Relaxed structures from a DFT study of MeOH adsorbed on hydroxylated wurtzite ZnO(10-10), with 3.0 terminal OH, 3.0 bridging OH and 3.0 H2O per nm²

They can include metastable forms and reference structures, such as a clean host or a free molecule. Learned potentials proposed many of the starting structures, and made any amorphous part.

A slab (CH36O81Zn64), relaxed in r2SCAN+rVV10 with the first 88 atoms held:
182
Lattice="12.9027 0 0 0 10.3924 0 0 0 31" pbc="T T F"
H 1.854 4.167 5.003
H 8.318 4.17 5.008
H 1.847 9.373 5
H 8.319 9.37 5.009
H 6.069 4.037 5.57
H 12.515 4.037 5.569
H 6.075 9.238 5.571
H 12.517 9.236 5.568
O 1.286 4.003 5.761
O 5.088 4.026 5.765
O 7.744 4.007 5.762
O 11.533 4.026 5.764
O 1.282 9.206 5.76
O 5.092 9.226 5.764
O 7.747 9.205 5.763
O 11.533 9.224 5.76
H 4.942 3.122 6.176
H 11.389 3.121 6.174
H 4.946 8.321 6.171
H 11.388 8.32 6.169
H 1.544 2.453 6.562
H 7.999 2.456 6.565
H 1.546 7.647 6.561
H 8.002 7.651 6.565
O 4.84 1.925 7.349
O 11.291 1.925 7.347
Zn 1.596 5.087 7.326
Zn 8.048 5.091 7.327
O 4.841 7.121 7.347
O 11.292 7.121 7.347
Zn 1.595 10.286 7.326
Zn 8.048 10.287 7.33
Zn 4.858 0.016 7.388
Zn 11.307 0.016 7.384
O 1.598 1.899 7.387
O 8.049 1.902 7.389
Zn 4.857 5.213 7.388
Zn 11.308 5.212 7.388
O 1.599 7.095 7.386
O 8.051 7.097 7.39
Zn 3.285 2.573 8.286
Zn 6.37 2.577 8.334
Zn 9.738 2.574 8.288
Zn 12.822 2.575 8.333
O 3.223 4.545 8.29
O 9.675 4.546 8.292
Zn 3.287 7.769 8.285
Zn 6.372 7.772 8.333
Zn 9.739 7.77 8.288
Zn 12.823 7.772 8.332
O 3.223 9.742 8.289
O 9.676 9.742 8.292
O 0.008 4.541 8.365
O 6.46 4.542 8.366
O 0.007 9.737 8.365
O 6.46 9.737 8.367
O 3.217 1.942 10.145
O 9.669 1.943 10.146
O 3.217 7.139 10.144
O 9.669 7.139 10.147
O 0 1.941 10.18
O 6.451 1.942 10.181
Zn 0.002 5.164 10.217
Zn 3.221 5.161 10.169
Zn 6.453 5.164 10.218
Zn 9.673 5.161 10.171
O 0 7.138 10.18
O 6.451 7.138 10.181
Zn 0.001 10.359 10.217
Zn 3.221 10.357 10.169
Zn 6.452 10.36 10.218
Zn 9.673 10.357 10.171
Zn 1.617 2.58 11.08
Zn 4.825 2.575 11.082
Zn 8.068 2.58 11.08
Zn 11.278 2.576 11.082
O 1.624 4.546 11.136
O 4.824 4.545 11.131
O 8.075 4.546 11.136
O 11.277 4.545 11.132
Zn 1.617 7.777 11.079
Zn 4.826 7.771 11.081
Zn 8.068 7.777 11.08
Zn 11.279 7.772 11.082
O 1.623 9.742 11.136
O 4.824 9.74 11.131
O 8.075 9.743 11.136
O 11.276 9.74 11.132
O 8.056 1.962 12.95
O 1.597 1.96 12.956
O 4.841 1.959 12.957
O 11.302 1.962 12.963
Zn 1.607 5.186 12.991
Zn 4.841 5.183 12.982
Zn 8.061 5.193 12.987
Zn 11.291 5.181 12.982
O 1.598 7.158 12.952
O 4.846 7.155 12.951
O 8.048 7.161 12.952
O 11.289 7.154 12.952
Zn 1.608 10.384 12.992
Zn 4.837 10.379 12.987
Zn 8.055 10.385 12.99
Zn 11.29 10.383 12.983
Zn 0.005 2.565 13.938
Zn 3.215 2.566 13.889
Zn 6.453 2.585 13.901
Zn 9.672 2.586 13.874
O 3.224 4.54 13.89
O 12.901 4.542 13.916
O 6.455 4.562 13.926
O 9.672 4.558 13.905
Zn 3.222 7.791 13.861
Zn 6.448 7.778 13.916
Zn 9.667 7.779 13.874
Zn 12.895 7.788 13.9
O 3.22 9.762 13.917
O 6.45 9.755 13.929
O 9.671 9.752 13.901
O 12.9 9.765 13.933
O 3.204 1.952 15.748
O 9.673 1.963 15.723
Zn 3.32 5.188 15.727
O 3.244 7.148 15.697
O 9.657 7.158 15.723
Zn 9.748 10.389 15.744
O 0.029 1.966 15.839
O 6.457 1.963 15.771
Zn 6.387 5.201 15.783
Zn 9.749 5.194 15.75
Zn 12.81 5.181 15.766
O 12.867 7.149 15.765
O 6.447 7.172 15.796
Zn 3.276 10.376 15.784
Zn 6.37 10.384 15.789
Zn 12.844 10.38 15.804
O 1.615 4.577 16.643
Zn 8.074 2.511 16.746
Zn 4.834 2.64 16.672
Zn 11.271 2.632 16.713
O 4.841 4.546 16.726
O 8.069 4.518 16.691
O 11.276 4.54 16.741
Zn 1.623 7.645 16.682
Zn 4.816 7.846 16.707
Zn 11.261 7.835 16.69
O 1.607 9.648 16.651
O 8.067 9.717 16.688
O 11.278 9.745 16.74
Zn 1.641 2.563 16.783
Zn 8.072 7.712 16.762
O 4.826 9.755 16.757
H 1.662 5.127 17.472
H 8.121 5.068 17.517
H 8.112 10.275 17.51
H 1.595 9.847 17.646
H 11.141 0.543 17.906
H 4.724 5.747 17.906
H 11.188 5.75 17.914
H 4.721 0.584 17.957
O 8.355 1.43 18.317
O 10.993 1.444 18.324
O 4.689 1.508 18.34
O 1.924 6.621 18.295
O 4.576 6.649 18.318
O 8.389 6.63 18.326
O 11.04 6.654 18.322
H 10.007 1.462 18.507
H 3.591 6.665 18.498
H 10.056 6.664 18.513
H 3.746 1.679 18.611
O 2.092 2.134 18.612
H 1.708 0.675 19.14
H 7.759 1.589 19.054
H 1.375 6.845 19.051
H 7.818 6.793 19.082
H 1.881 2.842 19.226
O 1.589 10.074 19.174
H 12.803 8.9 19.33
H 12.579 0.186 19.846
C 0.376 9.74 19.846
H 0.586 9.442 20.877

A slab (CH36O81Zn64), relaxed in r2SCAN+rVV10 with the first 88 atoms held:
182
Lattice="12.9027 0 0 0 10.3924 0 0 0 31" pbc="T T F"
H 1.854 4.167 5.003
H 8.318 4.17 5.008
H 1.847 9.373 5
H 8.319 9.37 5.009
H 6.069 4.037 5.57
H 12.515 4.037 5.569
H 6.075 9.238 5.571
H 12.517 9.236 5.568
O 1.286 4.003 5.761
O 5.088 4.026 5.765
O 7.744 4.007 5.762
O 11.533 4.026 5.764
O 1.282 9.206 5.76
O 5.092 9.226 5.764
O 7.747 9.205 5.763
O 11.533 9.224 5.76
H 4.942 3.122 6.176
H 11.389 3.121 6.174
H 4.946 8.321 6.171
H 11.388 8.32 6.169
H 1.544 2.453 6.562
H 7.999 2.456 6.565
H 1.546 7.647 6.561
H 8.002 7.651 6.565
O 4.84 1.925 7.349
O 11.291 1.925 7.347
Zn 1.596 5.087 7.326
Zn 8.048 5.091 7.327
O 4.841 7.121 7.347
O 11.292 7.121 7.347
Zn 1.595 10.286 7.326
Zn 8.048 10.287 7.33
Zn 4.858 0.016 7.388
Zn 11.307 0.016 7.384
O 1.598 1.899 7.387
O 8.049 1.902 7.389
Zn 4.857 5.213 7.388
Zn 11.308 5.212 7.388
O 1.599 7.095 7.386
O 8.051 7.097 7.39
Zn 3.285 2.573 8.286
Zn 6.37 2.577 8.334
Zn 9.738 2.574 8.288
Zn 12.822 2.575 8.333
O 3.223 4.545 8.29
O 9.675 4.546 8.292
Zn 3.287 7.769 8.285
Zn 6.372 7.772 8.333
Zn 9.739 7.77 8.288
Zn 12.823 7.772 8.332
O 3.223 9.742 8.289
O 9.676 9.742 8.292
O 0.008 4.541 8.365
O 6.46 4.542 8.366
O 0.007 9.737 8.365
O 6.46 9.737 8.367
O 3.217 1.942 10.145
O 9.669 1.943 10.146
O 3.217 7.139 10.144
O 9.669 7.139 10.147
O 0 1.941 10.18
O 6.451 1.942 10.181
Zn 0.002 5.164 10.217
Zn 3.221 5.161 10.169
Zn 6.453 5.164 10.218
Zn 9.673 5.161 10.171
O 0 7.138 10.18
O 6.451 7.138 10.181
Zn 0.001 10.359 10.217
Zn 3.221 10.357 10.169
Zn 6.452 10.36 10.218
Zn 9.673 10.357 10.171
Zn 1.617 2.58 11.08
Zn 4.825 2.575 11.082
Zn 8.068 2.58 11.08
Zn 11.278 2.576 11.082
O 1.624 4.546 11.136
O 4.824 4.545 11.131
O 8.075 4.546 11.136
O 11.277 4.545 11.132
Zn 1.617 7.777 11.079
Zn 4.826 7.771 11.081
Zn 8.068 7.777 11.08
Zn 11.279 7.772 11.082
O 1.623 9.742 11.136
O 4.824 9.74 11.131
O 8.075 9.743 11.136
O 11.276 9.74 11.132
O 1.6 1.96 12.952
O 4.844 1.96 12.958
O 8.047 1.961 12.953
O 11.293 1.959 12.954
Zn 1.606 5.191 12.986
Zn 4.842 5.183 12.984
Zn 8.058 5.192 12.989
Zn 11.287 5.186 12.984
O 1.596 7.16 12.951
O 4.843 7.156 12.959
O 8.046 7.16 12.952
O 11.286 7.157 12.956
Zn 1.615 10.384 12.991
Zn 4.842 10.381 12.981
Zn 8.062 10.384 12.991
Zn 11.294 10.379 12.983
Zn 3.218 2.579 13.877
Zn 6.451 2.582 13.919
Zn 9.668 2.587 13.874
Zn 12.899 2.579 13.91
O 0.001 4.556 13.92
O 3.219 4.552 13.898
O 6.452 4.558 13.93
O 9.67 4.559 13.904
Zn 3.215 7.78 13.869
Zn 6.452 7.771 13.924
Zn 9.661 7.779 13.889
Zn 12.893 7.778 13.908
O 0.008 9.755 13.924
O 3.23 9.754 13.918
O 6.449 9.752 13.927
O 9.677 9.752 13.898
Zn 9.765 0.002 15.745
O 3.215 1.948 15.727
O 9.663 1.964 15.718
Zn 3.287 5.194 15.737
O 3.192 7.161 15.721
O 9.641 7.158 15.733
O 6.439 1.961 15.799
O 12.897 1.961 15.786
Zn 6.391 5.191 15.791
Zn 9.74 5.197 15.754
Zn 12.824 5.188 15.776
O 6.442 7.163 15.803
O 12.883 7.16 15.782
Zn 3.313 10.377 15.766
Zn 6.392 10.383 15.778
Zn 12.837 10.382 15.782
O 8.088 9.712 16.645
Zn 1.616 2.507 16.747
Zn 4.813 2.65 16.688
Zn 11.264 2.633 16.698
O 1.612 4.513 16.679
O 8.064 4.508 16.691
O 11.281 4.54 16.726
O 4.823 4.553 16.722
Zn 4.803 7.785 16.697
Zn 11.248 7.826 16.698
O 1.627 9.711 16.697
O 11.293 9.735 16.73
Zn 8.075 2.505 16.767
Zn 1.597 7.703 16.752
Zn 8.053 7.716 16.82
O 4.851 9.723 16.779
H 1.65 5.067 17.504
H 8.124 5.069 17.516
H 8.116 10.206 17.503
H 1.663 10.263 17.522
H 11.192 0.548 17.916
H 4.679 0.606 17.93
H 4.676 5.712 17.91
H 11.2 5.738 17.909
O 1.915 1.443 18.329
O 8.421 1.443 18.323
O 4.538 1.501 18.342
O 11.046 1.452 18.321
O 1.87 6.612 18.318
O 4.508 6.612 18.322
O 8.412 6.558 18.32
O 11.048 6.639 18.322
H 5.877 9.371 18.271
H 3.547 1.516 18.519
H 10.059 1.464 18.512
H 3.521 6.617 18.498
H 10.062 6.635 18.511
O 6.563 9.027 18.874
H 7.836 1.548 19.078
H 1.332 1.611 19.074
H 1.278 6.766 19.058
H 7.843 6.789 19.06
H 5.217 8.189 20.232
C 6.008 8.942 20.184
H 5.613 9.91 20.509
H 6.814 8.653 20.859
